Relaxed structures: amorphous C89Si11 at 3.020 g/cm³

A learned potential made each cell by melting and quenching, and DFT then relaxed it at 0 K.

A cell of the glass, at a fixed density (C89Si11), relaxed in r2SCAN+rVV10:
100
Lattice="9.1164 0 0 0 9.1164 0 0 0 9.1164" pbc="T T T"
C 4.859 5.096 0.138
C 8.253 0.182 0.236
C 1.634 4.993 0.213
C 0.518 0.749 0.433
C 0.645 2.284 0.435
C 5.667 0.471 0.643
C 4.336 2.558 0.555
C 1.713 6.36 0.554
Si 5.975 7.768 0.596
C 3.068 1.777 0.806
C 2.586 4.082 0.828
C 7.232 2.363 0.927
Si 8.597 7.586 1.045
C 7.187 0.826 1.124
C 4.947 6.3 1.096
C 1.921 2.702 1.16
C 8.613 2.727 1.254
C 7.977 5.377 1.283
C 4.696 0.131 1.757
C 0.829 0.301 1.828
C 3.386 0.806 1.823
Si 6.222 4.982 1.841
C 6.32 3.056 1.946
C 4.871 2.699 1.953
C 3.133 4.486 2.139
C 1.79 6.592 2.096
C 7.008 7.893 2.206
C 2.198 0.144 2.421
C 7.449 0.254 2.509
C 9.088 2.982 2.538
C 8.656 5.549 2.483
C 0.327 6.763 2.483
Si 4.286 7.458 2.48
C 4.554 1.341 2.644
C 1.361 2.848 2.567
C 4.213 3.838 2.682
C 8.952 9.094 2.715
C 2.429 5.437 2.831
C 2.456 7.821 2.82
C 6.774 2.705 3.343
C 6.823 7.134 3.521
C 6.795 1.179 3.627
C 6.695 5.562 3.578
C 0.174 7.847 3.583
C 2.102 0.922 3.7
C 2.067 2.334 3.716
C 8.14 3.278 3.682
C 8.085 4.87 3.789
C 5.233 1.267 3.954
C 5.309 7.159 4.001
C 4.578 4.093 4.108
C 2.532 5.478 4.239
C 1.657 7.821 4.202
C 5.542 2.827 4.407
C 5.434 5.493 4.414
C 8.039 7.664 4.492
C 1.878 0.11 4.782
C 8.485 2.447 4.9
C 2.511 2.934 4.887
C 2.113 6.576 4.93
C 7.563 1.132 4.96
C 3.212 4.282 4.978
C 8.605 5.305 5.133
Si 4.843 8.751 5.067
C 7.896 8.88 5.383
C 8.485 6.679 5.48
C 6.012 2.703 5.793
C 1.724 0.832 5.975
C 2.423 2.095 5.996
C 6.762 1.626 6.148
C 8.9 3.014 6.052
C 8.932 4.476 6.171
Si 5.316 5.389 6.231
C 3.483 4.767 6.488
C 9.046 7.315 6.551
C 6.042 3.784 6.657
Si 2.491 6.401 6.681
C 8.681 8.736 6.677
Si 5.98 7.475 6.768
C 0.708 0.609 7.066
Si 3.857 8.238 7.107
C 8.969 2.133 7.256
C 2.963 2.459 7.252
C 7.374 1.471 7.501
C 3.463 3.696 7.544
C 0.052 5.2 7.499
C 0.751 6.595 7.48
C 7.758 9.064 7.947
C 6.345 3.637 7.956
C 7.018 7.676 8.203
Si 3.105 0.932 8.284
C 0.488 2.964 8.304
C 1.328 0.087 8.44
C 0.784 4.32 8.367
C 6.582 2.312 8.554
C 6.077 4.896 8.629
Si 7.676 5.861 8.597
C 0.925 7.301 8.829
C 5.251 1.606 8.899
C 3.858 3.909 9.019

A cell of the glass, at a fixed density (C89Si11), relaxed in r2SCAN+rVV10:
100
Lattice="9.1164 0 0 0 9.1164 0 0 0 9.1164" pbc="T T T"
C 6.488 2.643 0.023
C 8.296 5.318 0.073
Si 0.382 6.829 0.061
C 3.095 6.05 0.207
C 0.733 1.677 0.378
C 5.268 1.81 0.391
Si 2.294 4.267 0.458
Si 2.532 1.099 0.645
Si 5.404 3.879 0.732
C 8.506 4.114 0.692
Si 6.323 8.37 0.664
C 8.822 0.564 0.765
C 7.494 3.038 1.118
C 5.39 0.678 1.24
C 0.482 8.328 1.325
C 0.64 3.925 1.466
C 3.347 6.575 1.572
C 0.506 2.366 1.751
C 4.011 4.284 1.76
C 1.911 8.725 1.785
C 8.189 1.844 1.863
C 2.953 7.729 2.124
C 6.61 3.775 2.193
C 2.77 2.121 2.276
C 2.983 3.579 2.305
C 4.191 5.622 2.416
C 5.64 6.055 2.442
C 6.125 7.456 2.382
C 4.884 0.583 2.464
C 6.708 5.196 2.579
C 8.831 8.104 2.577
C 0.921 4.786 2.653
C 7.626 7.273 2.673
C 1.402 1.798 2.842
C 7.886 5.938 2.871
C 1.594 0.293 3.087
C 3.817 1.388 3.15
C 7.301 1.764 3.201
C 5.24 8.495 3.238
C 6.53 2.855 3.287
C 2.222 4.452 3.284
C 0.072 5.487 3.395
C 3.625 8.055 3.456
C 0.371 8.677 3.575
C 2.951 0.27 3.849
C 3.397 5.432 3.795
C 4.239 2.504 4.007
C 1.013 2.438 4.113
C 5.41 3.137 4.136
C 7.123 0.831 4.34
C 3.294 6.873 4.398
C 6.215 8.91 4.393
C 1.843 3.583 4.451
C 3.215 3.156 4.896
C 0.509 5.691 4.881
C 8.969 8.68 4.926
C 0.11 2.156 5.068
C 3.817 4.547 5.058
C 7.98 7.507 5.246
C 6.604 7.742 5.158
C 8.352 0.926 5.319
C 5.239 4.176 5.276
C 5.693 6.676 5.277
C 6.117 5.357 5.416
Si 1.722 6.972 5.388
C 8.376 6.19 5.494
C 4.306 6.996 5.455
Si 2.493 0.578 5.614
C 1.127 4.363 5.561
C 7.452 5.135 5.659
C 0.986 8.554 5.853
C 3.181 2.245 6.11
C 0.098 3.342 6.114
C 7.807 3.842 6.13
C 5.481 3.102 6.375
C 4.607 1.986 6.494
Si 2.747 4.875 6.53
C 6.829 3.043 6.727
C 3.8 7.413 6.763
C 4.809 0.644 6.947
C 8.54 0.786 6.88
C 3.574 8.924 6.857
C 2.519 6.593 7.003
C 0.342 8.724 7.217
C 5.999 0.077 7.367
C 7.288 0.762 7.737
Si 9.105 2.363 7.832
Si 3.241 3.151 7.816
C 4.75 7.087 7.788
C 5.959 7.834 7.832
C 7.214 2.263 7.928
C 7.179 7.081 7.994
C 8.462 7.863 8.118
Si 2.141 8.728 8.141
C 2.112 6.848 8.458
C 7.042 5.857 8.665
C 4.539 6.075 8.677
C 7.854 9.063 8.946
C 4.025 2.047 9.003
C 5.721 5.439 9.072

A cell of the glass, at a fixed density (C89Si11), relaxed in r2SCAN+rVV10:
100
Lattice="9.1164 0 0 0 9.1164 0 0 0 9.1164" pbc="T T T"
C 6.625 1.934 0.027
C 8.853 4.395 0.049
C 8.128 6.765 0.103
C 6.982 7.875 0.11
C 1.544 1.673 0.224
C 1.052 4.754 0.265
C 7.618 5.334 0.259
C 4.602 3.031 0.409
C 6.102 3.347 0.449
C 4.064 1.524 0.717
C 3.771 5.832 0.718
C 2.526 6.608 0.654
C 1.259 5.976 0.921
C 5.03 6.594 0.898
C 2.671 1.457 1.143
C 6.384 0.955 1.281
Si 0.017 1.678 1.288
Si 3.406 4.068 1.321
C 0.019 6.696 1.372
C 0.512 8.111 1.445
C 7.187 8.697 1.364
C 4.938 0.717 1.498
C 8.603 9.083 1.561
C 6.672 3.881 1.755
C 7.143 5.312 1.756
C 5.951 6.383 2.058
C 2.353 1.166 2.45
C 6.682 7.741 2.486
C 4.554 0.011 2.58
C 6.824 1.626 2.576
C 7.044 3.031 2.746
C 8.398 5.926 2.676
Si 1.648 3.554 2.867
Si 1.788 7.91 2.907
C 1.104 1.762 3.029
C 3.151 0.132 3.147
C 5.3 5.962 3.434
C 5.798 8.665 3.351
C 2.661 6.383 3.502
C 6.641 0.759 3.61
Si 4.54 4.17 3.604
C 7.614 7.026 3.556
C 0.483 4.884 3.652
C 4.023 6.605 3.886
C 1.937 5.323 3.951
C 7.088 3.451 4.16
C 2.773 4.112 4.341
C 6.384 6.577 4.389
C 0.686 8.134 4.441
C 8.4 7.76 4.622
Si 0.615 0.936 4.669
C 5.699 7.962 4.695
C 5.761 3.271 4.776
C 8.191 3.053 4.939
Si 3.421 0.05 4.987
C 4.312 7.558 4.999
C 6.749 1.012 5.058
C 5.504 1.877 5.072
C 0.106 4.062 5.062
C 4.25 1.558 5.495
C 8.108 1.689 5.531
C 2.478 3.443 5.601
C 6.625 5.921 5.676
C 1.51 7.916 5.693
C 7.778 8.126 5.841
C 6.437 8.802 5.756
C 4.247 6.49 6.029
C 1.925 0.129 6.085
C 1.132 3.567 6.07
C 3.338 2.5 6.176
Si 8.253 5.268 6.277
C 5.473 5.802 6.437
C 1.784 6.668 6.427
Si 5.902 3.249 6.721
C 3.039 6.147 6.677
C 0.518 6.298 7.076
C 8.22 8.256 7.224
C 0.723 2.916 7.309
C 5.892 0.037 7.358
Si 8.881 1.203 7.386
C 7.485 3.972 7.381
C 2.504 0.457 7.484
C 3.047 1.956 7.545
C 5.299 4.836 7.574
C 5.699 1.624 7.873
C 7.126 8.622 7.985
Si 3.538 5.079 8.106
C 9.109 7.32 8.081
C 4.798 8.307 8.12
C 8.579 3.341 8.152
C 3.404 8.512 8.203
C 1.89 2.712 8.271
C 1.242 0.491 8.382
C 4.316 1.965 8.441
C 6.547 4.525 8.489
C 8.072 2.041 8.868
C 2.222 4.028 8.865
C 2.478 7.788 9.031
C 1.085 8.24 8.954
C 5.507 7.479 9.096

A cell of the glass, at a fixed density (C89Si11), relaxed in r2SCAN+rVV10:
100
Lattice="9.1164 0 0 0 9.1164 0 0 0 9.1164" pbc="T T T"
C 2.919 3.304 0.044
C 6.381 3.381 0.147
C 0.316 1.975 0.191
C 8.502 5.778 0.165
C 1.775 6.976 0.176
Si 6.025 8.994 0.236
Si 3.303 0.565 0.314
C 4.179 3.815 0.313
C 5.753 6.867 0.388
C 4.373 7.148 0.525
C 8.067 1.613 0.673
C 8.788 4.337 0.703
C 8.806 8.154 0.721
C 7.743 0.154 0.829
C 1.091 4.725 0.995
C 2.007 3.536 1.203
C 8.265 6.783 1.334
C 1.261 2.192 1.403
C 6.519 3.906 1.377
C 4.006 8.175 1.439
C 2.092 0.949 1.617
C 1.956 6.871 1.63
C 6.745 6.912 1.624
C 4.241 4.179 1.664
C 7.9 3.867 1.858
C 8.038 2.316 2.029
C 5.208 8.769 2.13
C 1.268 5.708 2.234
C 2.878 7.626 2.223
C 5.486 4.312 2.349
C 7.564 0.057 2.41
C 2.946 3.957 2.413
Si 0.437 0.111 2.514
C 0.301 1.987 2.535
C 6.471 8.143 2.457
C 4.955 0.879 2.725
C 8.997 6.116 2.704
Si 3.215 1.112 3.04
C 8.099 4.859 3.044
C 7.294 1.413 3.076
Si 6.436 5.779 3.139
C 2.264 5.151 3.307
C 2.97 2.838 3.433
C 5.896 1.51 3.593
C 3.168 7.593 3.616
Si 5.562 3.293 4.042
C 3.225 6.217 3.959
C 0.115 6.96 4.004
Si 8.641 2.246 4.132
C 0.297 8.344 4.129
C 3.326 8.798 4.272
C 8.338 4.109 4.384
C 2.114 3.019 4.452
C 1.769 4.445 4.676
C 6.964 3.988 5.023
C 3.753 5.847 5.145
Si 6.397 7.181 5.079
C 0.334 4.774 5.206
C 0.306 6.259 5.188
Si 5.803 0.452 5.342
C 0.241 8.928 5.434
C 9.101 1.282 5.597
C 3.963 9.038 5.607
Si 1.763 1.775 5.71
C 2.882 4.79 5.717
Si 4.222 3.512 5.856
C 4.776 6.588 5.986
C 6.757 4.405 6.33
C 0.7 6.809 6.423
C 4.073 7.814 6.443
C 3.137 0.851 6.503
C 0.599 8.196 6.588
C 0.103 4.587 6.718
C 6.153 1.516 6.896
C 8.668 1.82 6.944
C 3.761 2.146 7.046
C 5.408 4.329 7.027
C 7.797 5.029 7.029
C 2.545 5.253 7.069
C 5.011 5.741 7.324
C 7.32 1.877 7.433
C 1.467 2.448 7.358
C 0.226 3.258 7.352
C 1.1 5.595 7.36
C 3.358 7.909 7.569
C 2.637 0.029 7.73
C 5.026 1.99 7.799
C 3.559 5.702 7.844
C 1.085 8.976 7.834
C 0.612 1.305 7.962
C 2.718 2.703 7.97
C 7.462 5.777 8.171
C 6.145 6.219 8.3
C 5.25 3.47 8.397
C 7.448 2.565 8.745
C 3.26 6.88 8.651
C 8.815 3.259 8.765
C 0.925 5.776 8.879
C 4.919 1.114 8.954
C 0.805 8.119 9.015
